Relaxed point defects in ScY3O6 (Ia-3)

Each is one defect in a periodic cell, named by the atoms that it adds and removes. Nearby atoms may have rearranged, and its site needn't be the most stable one. Unless it was free, the lattice is the bulk crystal's, which may come from another functional.

One interstitial H atom (HO48Sc8Y24, atomic moments summing to 0.6 μB), loosely relaxed in r2SCAN:
81
Lattice="0 0 -10.4217 0 10.4217 0 10.4217 0 0" pbc="T T T"
Y 7.701 0.333 -10.354
Y 10.388 7.821 -10.074
Y 5.173 2.568 -10.05
O 3.492 1.252 -9.195
O 1.151 3.562 -9.152
O 6.82 3.95 -9.228
O 1.578 6.467 -9.235
O 3.881 8.614 -9.167
O 8.765 9.15 -9.219
O 9.195 1.641 -9.134
O 6.384 6.854 -9.149
O 3.897 3.998 -8.767
O 9.118 6.397 -8.791
O 1.237 9.233 -8.795
O 6.456 1.296 -8.639
Y 4.89 10.255 -8.011
Sc 2.497 2.623 -7.897
Sc 7.811 2.619 -7.816
Y 0.318 5.22 -7.808
Y 5.54 5.228 -7.827
Sc 2.542 7.801 -7.823
Sc 7.796 7.815 -7.828
Y 10.048 10.417 -7.814
H 4.917 2.306 -6.947
O 6.477 9.207 -6.865
O 1.316 1.18 -6.839
O 9.114 4.034 -6.824
O 3.901 6.4 -6.846
O 4.191 1.747 -6.568
O 6.289 3.531 -6.464
O 1.148 6.823 -6.477
O 9.22 8.779 -6.49
O 8.793 1.277 -6.386
O 1.62 3.926 -6.414
O 6.819 6.464 -6.398
O 3.575 9.187 -6.446
Y 10.413 2.602 -5.56
Y 5.187 7.819 -5.581
Y 2.616 0.337 -5.195
Y 7.796 4.844 -5.199
Y 2.587 5.56 -5.211
Y 7.8 10.057 -5.222
Y 10.409 7.809 -4.854
Y 5.256 2.638 -4.667
O 8.786 6.462 -4.053
O 1.641 9.165 -4.056
O 6.879 1.273 -3.977
O 3.554 3.938 -3.988
O 6.382 8.781 -3.961
O 1.195 1.631 -3.937
O 9.232 3.562 -3.929
O 4.007 6.842 -3.943
O 3.945 1.178 -3.588
O 1.265 6.396 -3.573
O 9.146 9.231 -3.602
O 6.491 4.045 -3.516
Sc 2.577 2.606 -2.584
Sc 7.847 2.584 -2.555
Y 4.824 5.245 -2.569
Y 10.052 5.207 -2.61
Sc 2.607 7.802 -2.603
Sc 7.814 7.81 -2.635
Y 0.34 10.412 -2.609
Y 5.594 10.412 -2.566
O 3.924 9.201 -1.711
O 9.128 1.164 -1.616
O 1.263 4.007 -1.635
O 6.47 6.422 -1.643
O 6.413 1.693 -1.265
O 3.998 3.564 -1.261
O 9.222 6.836 -1.29
O 1.176 8.77 -1.295
O 6.967 9.135 -1.294
O 1.632 1.261 -1.194
O 8.788 3.931 -1.173
O 3.553 6.498 -1.179
Y 10.391 2.575 -0.366
Y 5.258 7.907 -0.352
Y 2.587 4.867 -0.005
Y 7.789 5.572 -0.01
Y 2.612 10.029 -0.03

One interstitial H atom (HO96Sc16Y48, charge +1), loosely relaxed in r2SCAN:
161
Lattice="-10.4217 -10.4217 0 -10.4217 0 -10.4217 0 -10.4217 -10.4217" pbc="T T T"
O -14.446 -13.987 -19.569
O -12.057 -11.693 -19.643
O -16.925 -16.837 -19.2
Sc -18.332 -18.201 -18.333
Y -15.28 -15.618 -18.249
Sc -13.025 -13.027 -18.236
Y -10.774 -10.426 -18.234
H -15.939 -18.472 -17.346
O -16.913 -14.439 -17.278
O -14.356 -11.616 -17.277
O -9.08 -9.232 -17.272
O -16.651 -19.071 -16.993
O -14.55 -17.343 -16.903
O -11.607 -12.066 -16.904
O -19.188 -16.908 -16.849
O -14.001 -14.378 -16.824
O -12.033 -9.147 -16.814
Y -15.636 -13.021 -16.002
Y -10.409 -7.808 -15.996
Y -13.038 -16.002 -15.628
Y -18.238 -15.266 -15.632
Y -13.027 -10.786 -15.636
Y -7.804 -10.072 -15.602
Y -10.427 -13.03 -15.264
Y -15.576 -18.205 -15.08
O -12.071 -14.368 -14.455
O -8.769 -11.676 -14.463
O -13.954 -19.573 -14.399
O -11.612 -17.271 -14.355
O -17.278 -16.9 -14.415
O -16.823 -13.987 -14.359
O -14.438 -12.069 -14.363
O -13.984 -9.146 -14.448
O -9.218 -8.785 -14.36
O -11.599 -6.858 -14.356
O -19.569 -14.447 -13.987
O -9.144 -14.433 -13.99
O -11.692 -11.612 -13.992
O -6.467 -9.244 -14.006
O -14.341 -16.799 -13.94
Sc -12.993 -18.241 -12.992
Y -16.017 -15.605 -13
Y -10.785 -15.625 -13.03
Sc -18.243 -13.024 -13.031
Sc -13.025 -13.023 -13.029
Sc -7.811 -13.024 -13.025
Y -15.263 -10.423 -13.039
Y -10.059 -10.42 -13.023
Y -4.822 -10.442 -13.002
Sc -13.025 -7.816 -13.03
Sc -7.83 -7.808 -13.005
Y -10.79 -5.21 -13.023
O -11.688 -19.657 -12.052
O -9.144 -16.813 -12.07
O -14.356 -14.44 -12.065
O -16.904 -11.612 -12.07
O -6.483 -11.605 -12.064
O -11.693 -9.235 -12.065
O -9.148 -6.403 -12.057
O -11.609 -13.986 -11.701
O -19.66 -12.069 -11.698
O -9.231 -12.061 -11.705
O -14.443 -8.783 -11.699
O -4.015 -8.777 -11.681
O -6.399 -6.858 -11.688
O -11.611 -3.57 -11.689
O -12.056 -16.9 -11.605
O -17.287 -14.357 -11.604
O -6.85 -14.348 -11.617
O -13.99 -11.694 -11.613
O -3.555 -11.698 -11.597
O -8.778 -9.146 -11.611
O -12.066 -6.489 -11.606
Y -10.423 -18.235 -10.803
Y -15.627 -13.036 -10.805
Y -5.208 -13.022 -10.785
Y -10.425 -7.818 -10.785
Y -7.818 -15.977 -10.444
Y -13.025 -15.258 -10.419
Y -18.247 -10.797 -10.439
Y -7.816 -10.788 -10.416
Y -13.021 -10.055 -10.431
Y -2.599 -10.054 -10.402
Y -7.817 -5.582 -10.407
Y -13.03 -4.848 -10.42
Y -10.421 -13.019 -10.062
Y -15.638 -7.82 -10.072
Y -10.425 -2.607 -10.051
Y -5.206 -7.814 -10.039
O -9.25 -17.255 -9.166
O -8.78 -14.351 -9.235
O -16.829 -12.098 -9.17
O -12.064 -11.692 -9.232
O -17.278 -9.163 -9.23
O -6.853 -9.147 -9.229
O -14.002 -6.49 -9.225
O -3.558 -6.479 -9.227
O -8.784 -3.941 -9.225
O -14.442 -13.983 -9.146
O -6.4 -12.062 -9.145
O -11.62 -8.775 -9.143
O -1.168 -8.777 -9.142
O -9.24 -6.854 -9.142
O -11.693 -14.435 -8.781
O -9.151 -11.607 -8.779
O -14.369 -9.236 -8.777
O -3.928 -9.23 -8.765
O -6.485 -6.395 -8.769
O -11.7 -4.023 -8.776
O -9.141 -1.192 -8.778
Y -15.97 -10.521 -7.896
Y -10.062 -15.606 -7.811
Sc -13.016 -13.032 -7.814
Sc -7.818 -13.018 -7.815
Y -10.789 -10.424 -7.811
Y -5.578 -10.418 -7.812
Sc -13.022 -7.831 -7.829
Sc -7.817 -7.816 -7.811
Sc -2.595 -7.813 -7.811
Y -10.064 -5.214 -7.811
Y -4.838 -5.209 -7.812
Sc -7.829 -2.618 -7.819
O -14.347 -11.62 -6.858
O -9.151 -9.23 -6.852
O -11.731 -6.401 -6.851
O -1.263 -6.396 -6.851
O -6.484 -4.006 -6.853
O -9.233 -13.987 -6.48
O -11.605 -12.066 -6.48
O -6.401 -8.775 -6.483
O -4.012 -6.854 -6.483
O -9.231 -3.563 -6.484
O -6.855 -11.691 -6.398
O -12.072 -9.149 -6.401
O -8.793 -6.482 -6.394
O -3.562 -3.939 -6.394
O -6.823 -1.225 -6.414
Y -10.427 -7.819 -5.575
Y -5.2 -2.609 -5.573
Y -13.016 -10.792 -5.204
Y -7.816 -10.049 -5.209
Y -2.599 -5.581 -5.206
Y -7.813 -4.843 -5.211
Y -10.42 -13.027 -4.836
Y -5.207 -7.815 -4.845
O -8.777 -11.695 -4.02
O -6.85 -6.481 -4.025
O -1.641 -3.938 -4.015
O -9.236 -8.775 -3.935
O -6.401 -3.559 -3.939
O -4.016 -1.642 -3.933
O -11.692 -11.612 -3.56
O -6.484 -9.227 -3.566
O -3.932 -6.4 -3.566
Y -10.05 -10.423 -2.608
Sc -7.815 -7.812 -2.613
Y -5.573 -5.205 -2.614
Sc -2.598 -2.612 -2.599
O -3.937 -4.02 -1.639
O -6.4 -6.841 -1.277
O -8.776 -9.144 -1.189

One interstitial H atom (HO96Sc16Y48, charge -1), relaxed in r2SCAN:
161
Lattice="-10.4217 -10.4217 0 -10.4217 0 -10.4217 0 -10.4217 -10.4217" pbc="T T T"
O -12.071 -11.704 -19.663
O -14.458 -14 -19.559
O -16.92 -16.837 -19.229
Sc -18.228 -18.229 -18.229
Sc -13.051 -13.056 -18.248
Y -10.797 -10.43 -18.242
Y -15.321 -15.721 -18.135
O -16.911 -14.293 -17.413
O -14.359 -11.616 -17.286
O -9.158 -9.241 -17.277
O -16.837 -19.228 -16.921
O -14.293 -17.413 -16.912
O -11.616 -12.075 -16.91
O -19.229 -16.921 -16.837
O -13.994 -14.384 -16.815
O -12.07 -9.151 -16.826
H -16.424 -16.424 -16.425
Y -15.642 -13.027 -16.032
Y -10.423 -7.821 -16
Y -18.134 -15.321 -15.721
Y -13.027 -16.032 -15.643
Y -13.029 -10.798 -15.641
Y -7.823 -10.058 -15.631
Y -15.721 -18.134 -15.322
Y -10.429 -13.035 -15.267
O -14 -19.558 -14.459
O -8.786 -11.704 -14.451
O -13.99 -9.151 -14.452
O -11.615 -17.285 -14.36
O -12.068 -14.372 -14.449
O -16.814 -13.994 -14.385
O -14.449 -12.068 -14.373
O -9.257 -8.8 -14.356
O -11.614 -6.858 -14.357
O -17.412 -16.911 -14.294
O -14.384 -16.815 -13.995
O -19.558 -14.458 -14
O -9.151 -14.452 -13.991
O -11.705 -11.622 -13.993
O -6.496 -9.22 -14.004
Sc -13.056 -18.248 -13.052
Sc -18.248 -13.051 -13.056
Y -4.851 -10.401 -13.053
Y -16.031 -15.642 -13.027
Y -10.798 -15.64 -13.03
Sc -13.043 -13.043 -13.043
Sc -7.817 -13.026 -13.03
Y -15.266 -10.429 -13.036
Y -10.067 -10.43 -13.03
Sc -13.029 -7.817 -13.026
Sc -7.832 -7.823 -13.004
Y -10.78 -5.211 -13.028
O -11.704 -19.663 -12.072
O -9.151 -16.825 -12.071
O -14.372 -14.449 -12.068
O -16.91 -11.616 -12.076
O -6.489 -11.61 -12.083
O -11.708 -9.237 -12.077
O -9.169 -6.401 -12.029
O -11.622 -13.993 -11.705
O -19.662 -12.071 -11.704
O -9.236 -12.076 -11.708
O -14.45 -8.786 -11.705
O -4.03 -8.779 -11.697
O -6.402 -6.858 -11.656
O -11.62 -3.576 -11.694
O -12.075 -16.91 -11.616
O -17.285 -14.359 -11.616
O -6.858 -14.356 -11.615
O -13.993 -11.705 -11.623
O -3.576 -11.693 -11.621
O -8.813 -9.161 -11.597
O -12.083 -6.489 -11.61
Y -10.43 -18.241 -10.798
Y -15.64 -13.029 -10.799
Y -5.212 -13.027 -10.78
Y -10.435 -7.821 -10.785
Y -7.821 -16 -10.423
Y -13.035 -15.267 -10.43
Y -18.241 -10.797 -10.431
Y -7.82 -10.784 -10.436
Y -13.029 -10.067 -10.43
Y -2.612 -10.059 -10.43
Y -7.821 -5.583 -10.416
Y -13.052 -4.851 -10.401
Y -10.43 -13.029 -10.068
Y -15.63 -7.823 -10.058
Y -10.429 -2.612 -10.059
Y -5.21 -7.815 -10.046
O -8.799 -14.356 -9.257
O -9.241 -17.276 -9.159
O -14.452 -13.991 -9.152
O -16.825 -12.07 -9.152
O -6.4 -12.028 -9.17
O -12.076 -11.708 -9.237
O -17.276 -9.158 -9.241
O -6.857 -9.14 -9.236
O -11.596 -8.813 -9.162
O -1.191 -8.784 -9.153
O -14.003 -6.497 -9.22
O -3.565 -6.484 -9.23
O -8.776 -3.933 -9.234
O -9.235 -6.857 -9.141
O -11.704 -14.45 -8.787
O -9.161 -11.596 -8.814
O -14.356 -9.257 -8.8
O -3.933 -9.233 -8.777
O -6.484 -6.397 -8.766
O -11.696 -4.03 -8.779
O -9.153 -1.191 -8.784
Y -10.057 -15.631 -7.824
Sc -13.025 -13.03 -7.818
Sc -7.823 -13.003 -7.833
Y -15.999 -10.423 -7.822
Y -10.784 -10.436 -7.821
Y -5.583 -10.415 -7.822
Sc -13.003 -7.832 -7.824
Sc -7.816 -7.816 -7.816
Sc -2.603 -7.818 -7.817
Y -10.046 -5.21 -7.815
Y -4.84 -5.211 -7.815
Sc -7.817 -2.604 -7.819
O -14.356 -11.615 -6.859
O -9.14 -9.235 -6.857
O -11.655 -6.402 -6.859
O -1.281 -6.401 -6.857
O -6.483 -4.022 -6.856
O -9.22 -14.003 -6.497
O -11.609 -12.083 -6.489
O -6.396 -8.765 -6.485
O -4.021 -6.856 -6.484
O -9.229 -3.565 -6.484
O -6.858 -11.655 -6.403
O -12.027 -9.169 -6.401
O -8.765 -6.484 -6.397
O -3.567 -3.94 -6.398
O -6.856 -1.281 -6.401
Y -10.415 -7.821 -5.583
Y -5.208 -2.603 -5.582
Y -13.027 -10.78 -5.212
Y -7.814 -10.046 -5.21
Y -2.603 -5.581 -5.209
Y -7.814 -4.84 -5.211
Y -10.4 -13.052 -4.852
Y -5.21 -7.814 -4.841
O -8.779 -11.697 -4.031
O -6.856 -6.483 -4.022
O -1.642 -3.942 -4.022
O -9.233 -8.777 -3.933
O -6.397 -3.568 -3.94
O -4.022 -1.642 -3.943
O -11.693 -11.62 -3.577
O -6.483 -9.23 -3.565
O -3.94 -6.398 -3.568
Y -10.059 -10.429 -2.613
Sc -7.818 -7.817 -2.604
Y -5.581 -5.208 -2.603
Sc -2.606 -2.606 -2.607
O -3.942 -4.022 -1.643
O -6.401 -6.856 -1.281
O -8.783 -9.153 -1.191
